Relaxed point defects in HfTi5N5 (C2/m)

Each is one defect in a periodic cell, named by the atoms that it adds and removes. Nearby atoms may have rearranged, and its site needn't be the most stable one. Unless it was free, the lattice is the bulk crystal's, which may come from another functional.

Mn in place of one Hf atom (Hf7MnN40Ti40, net moment 4.5 μB), relaxed in r2SCAN:
88
Lattice="9.5902 0 -0.0013 1.9246 8.6274 -5.728 -1.9246 8.6274 5.728" pbc="T T T"
Ti 4.708 8.627 -4.827
N 9.57 8.627 -4.747
Ti 2.958 6.502 -3.838
N 7.686 6.475 -3.785
N 2.892 8.627 -3.777
Ti 7.75 8.627 -3.808
Ti 2.958 10.752 -3.838
N 7.686 10.78 -3.785
Ti 0.962 4.314 -2.864
Ti 5.745 6.471 -2.866
Ti 10.561 8.627 -2.902
Ti 5.745 10.784 -2.866
N 3.828 6.472 -1.953
N 8.636 8.627 -1.955
N 3.828 10.783 -1.953
Ti 3.742 4.309 -1.91
N 8.631 4.309 -1.949
Ti 8.532 6.479 -1.919
Ti 3.743 8.627 -1.891
Ti 8.532 10.776 -1.919
Ti 3.742 12.946 -1.91
N 8.631 12.946 -1.949
N 6.746 2.146 -0.972
N 1.938 4.309 -0.976
N 6.734 6.468 -0.977
N 1.94 8.627 -0.978
N 6.734 10.787 -0.977
N 1.938 12.946 -0.976
N 6.746 15.109 -0.972
Ti 1.932 2.135 -0.907
Ti 6.763 4.305 -0.92
Ti 1.964 6.472 -0.92
Ti 6.753 8.627 -0.927
Ti 1.964 10.783 -0.92
Ti 6.763 12.95 -0.92
Ti 1.932 15.12 -0.907
Mn 0 0 0
N 4.795 0 -0.001
Hf 4.795 2.146 -0.001
N 0 2.151 0
Hf 0 4.324 0
N 4.795 4.309 -0.001
N 0 6.473 0
Hf 4.795 6.465 -0.001
Hf 0 8.627 0
N 4.795 8.627 -0.001
N 0 10.782 0
Hf 4.795 10.79 -0.001
Hf 0 12.931 0
N 4.795 12.946 -0.001
N 0 15.104 0
Hf 4.795 15.109 -0.001
Ti 7.658 2.135 0.905
Ti 2.827 4.305 0.918
Ti 7.626 6.472 0.918
Ti 2.837 8.627 0.925
Ti 7.626 10.783 0.918
Ti 2.827 12.95 0.918
Ti 7.658 15.12 0.905
N 2.844 2.146 0.971
N 7.652 4.309 0.975
N 2.856 6.468 0.976
N 7.65 8.627 0.977
N 2.856 10.787 0.976
N 7.652 12.946 0.975
N 2.844 15.109 0.971
N 0.959 4.309 1.948
Ti 5.848 4.309 1.909
Ti 1.058 6.479 1.918
Ti 5.847 8.627 1.89
Ti 1.058 10.776 1.918
N 0.959 12.946 1.948
Ti 5.848 12.946 1.909
N 5.763 6.472 1.951
N 0.954 8.627 1.954
N 5.763 10.783 1.951
Ti -0.962 4.314 2.864
Ti 3.845 6.471 2.864
Ti -0.971 8.627 2.901
Ti 3.845 10.784 2.864
N 1.904 6.475 3.784
Ti 6.632 6.502 3.837
Ti 1.84 8.627 3.807
N 6.698 8.627 3.776
N 1.904 10.78 3.784
Ti 6.632 10.752 3.837
N 0.02 8.627 4.745
Ti 4.882 8.627 4.826

Mn in place of one Ti atom (Hf8MnN40Ti39, net moment 4.8 μB), relaxed in r2SCAN:
88
Lattice="9.5902 0 -0.0013 1.9246 8.6274 -5.728 -1.9246 8.6274 5.728" pbc="T T T"
Hf 11.509 8.627 -5.728
Ti 4.78 8.627 -4.834
N 9.552 8.627 -4.801
Ti 2.989 6.502 -3.82
N 7.686 6.48 -3.783
N 2.913 8.627 -3.792
Ti 7.78 8.627 -3.818
Ti 2.989 10.753 -3.82
N 7.686 10.775 -3.783
Ti 0.962 4.345 -2.864
Ti 5.757 6.47 -2.865
Mn 0.962 8.627 -2.864
Ti 5.757 10.785 -2.865
Ti 0.962 12.91 -2.864
Ti 3.739 4.325 -1.915
N 8.632 4.32 -1.948
N 3.829 6.48 -1.946
Ti 8.526 6.502 -1.909
Ti 3.734 8.627 -1.912
N 8.602 8.627 -1.938
N 3.829 10.775 -1.946
Ti 8.526 10.753 -1.909
Ti 3.739 12.93 -1.915
N 8.632 12.935 -1.948
N 6.734 2.162 -0.982
N 1.94 4.319 -0.977
N 6.734 6.47 -0.973
N 6.734 10.785 -0.973
N 1.94 12.935 -0.977
N 6.734 15.093 -0.982
Ti 1.961 2.157 -0.92
Ti 6.758 4.318 -0.919
Ti 1.969 6.492 -0.9
N 1.963 8.627 -0.928
Ti 6.735 8.627 -0.896
Ti 1.969 10.763 -0.9
Ti 6.758 12.937 -0.919
Ti 1.961 15.098 -0.92
N -0.001 2.155 0.001
Hf 4.795 2.159 -0.003
Hf 0 4.314 0
N 4.795 4.314 -0.001
N 0.001 6.473 -0.001
Hf 4.796 6.469 0.002
Hf 0.006 8.627 -0.001
N 4.793 8.627 0.008
N 0.001 10.782 -0.001
Hf 4.796 10.786 0.002
Hf 0 12.941 0
N 4.795 12.941 -0.001
N -0.001 15.1 0.001
Hf 4.795 15.096 -0.003
Ti 7.621 2.135 0.899
Ti 2.832 4.309 0.918
Ti 7.63 6.47 0.919
Ti 7.63 10.784 0.919
Ti 2.832 12.946 0.918
Ti 7.621 15.12 0.899
N 2.856 2.158 0.972
N 7.651 4.308 0.975
N 2.856 6.465 0.981
Ti 2.854 8.627 0.965
N 7.649 8.627 0.976
N 2.856 10.789 0.981
N 7.651 12.947 0.975
N 2.856 15.097 0.972
N 0.959 4.307 1.947
Ti 5.851 4.303 1.914
Ti 1.051 6.472 1.914
N 5.761 6.458 1.946
N 0.963 8.627 1.945
Ti 5.845 8.627 1.917
Ti 1.051 10.783 1.914
N 5.761 10.797 1.946
N 0.959 12.948 1.947
Ti 5.851 12.952 1.914
Ti 3.833 6.46 2.863
Ti -0.962 8.627 2.864
Ti 3.833 10.794 2.863
N 1.905 6.458 3.781
Ti 6.614 6.472 3.813
Ti 1.821 8.627 3.81
N 6.702 8.627 3.781
N 1.905 10.797 3.781
Ti 6.614 10.783 3.813
N 0.016 8.627 4.75
Ti 4.811 8.627 4.761
N 2.873 8.627 5.718

Mn in place of one N atom (Hf8MnN39Ti40), relaxed in r2SCAN:
88
Lattice="9.5902 0 -0.0013 1.9246 8.6274 -5.728 -1.9246 8.6274 5.728" pbc="T T T"
Hf 11.496 8.627 -5.727
N 9.488 8.627 -4.855
Ti 4.759 8.627 -4.805
N 7.659 6.452 -3.778
Ti 7.653 8.627 -3.829
N 7.659 10.802 -3.778
Ti 2.951 6.535 -3.749
N 2.863 8.627 -3.696
Ti 2.951 10.72 -3.749
Ti 10.253 8.627 -2.985
Ti 0.965 4.305 -2.852
Ti 5.767 6.429 -2.857
Ti 5.767 10.826 -2.857
Ti 0.965 12.95 -2.852
Ti 4.279 8.627 -1.987
Ti 3.727 4.294 -1.899
N 8.625 4.304 -1.933
N 3.889 6.406 -1.93
Ti 8.526 6.45 -1.91
N 8.543 8.627 -1.937
N 3.889 10.849 -1.93
Ti 8.526 10.805 -1.91
Ti 3.727 12.961 -1.899
N 8.625 12.951 -1.933
Mn 2.275 8.627 -1.75
N 6.715 2.157 -0.981
N 1.934 4.272 -0.963
N 6.75 6.446 -0.954
N 6.75 10.809 -0.954
N 1.934 12.983 -0.963
N 6.715 15.098 -0.981
Ti 1.944 2.147 -0.892
Ti 6.761 4.302 -0.899
Ti 1.928 6.388 -0.885
Ti 6.806 8.627 -0.875
Ti 1.928 10.867 -0.885
Ti 6.761 12.952 -0.899
Ti 1.944 15.108 -0.892
N 9.571 2.148 0.024
Hf 4.778 2.161 0.002
Hf -0.007 4.295 0.024
N 4.789 4.31 0.011
N 0.004 6.458 -0.009
Hf 4.802 6.462 0.023
Hf 0.04 8.627 -0.017
N 4.868 8.627 0.041
N 0.004 10.797 -0.009
Hf 4.802 10.793 0.023
N 4.789 12.945 0.011
Hf -0.007 12.96 0.024
Hf 4.778 15.094 0.002
N 9.571 15.107 0.024
Ti 7.593 2.166 0.905
Ti 2.826 4.309 0.938
Ti 7.653 6.46 0.932
Ti 2.852 8.627 0.92
Ti 7.653 10.795 0.932
Ti 2.826 12.946 0.938
Ti 7.593 15.089 0.905
N 2.834 2.169 0.99
N 7.642 4.309 0.991
N 2.861 6.458 0.98
N 7.688 8.627 0.987
N 2.861 10.797 0.98
N 7.642 12.946 0.991
N 2.834 15.086 0.99
Ti 5.844 4.316 1.923
Ti 1.057 6.5 1.909
N 0.974 8.627 1.939
Ti 5.871 8.627 1.917
Ti 1.057 10.755 1.909
Ti 5.844 12.939 1.923
N 0.953 4.308 1.963
N 5.76 6.47 1.962
N 5.76 10.785 1.962
N 0.953 12.947 1.963
Ti 3.823 6.458 2.875
Ti -0.957 8.627 2.862
Ti 3.823 10.797 2.875
N 1.895 6.473 3.788
Ti 6.598 6.473 3.82
Ti 1.801 8.627 3.825
N 6.704 8.627 3.791
N 1.895 10.782 3.788
Ti 6.598 10.782 3.82
N -0.004 8.627 4.763
Ti 4.798 8.627 4.778
N 2.83 8.627 5.719
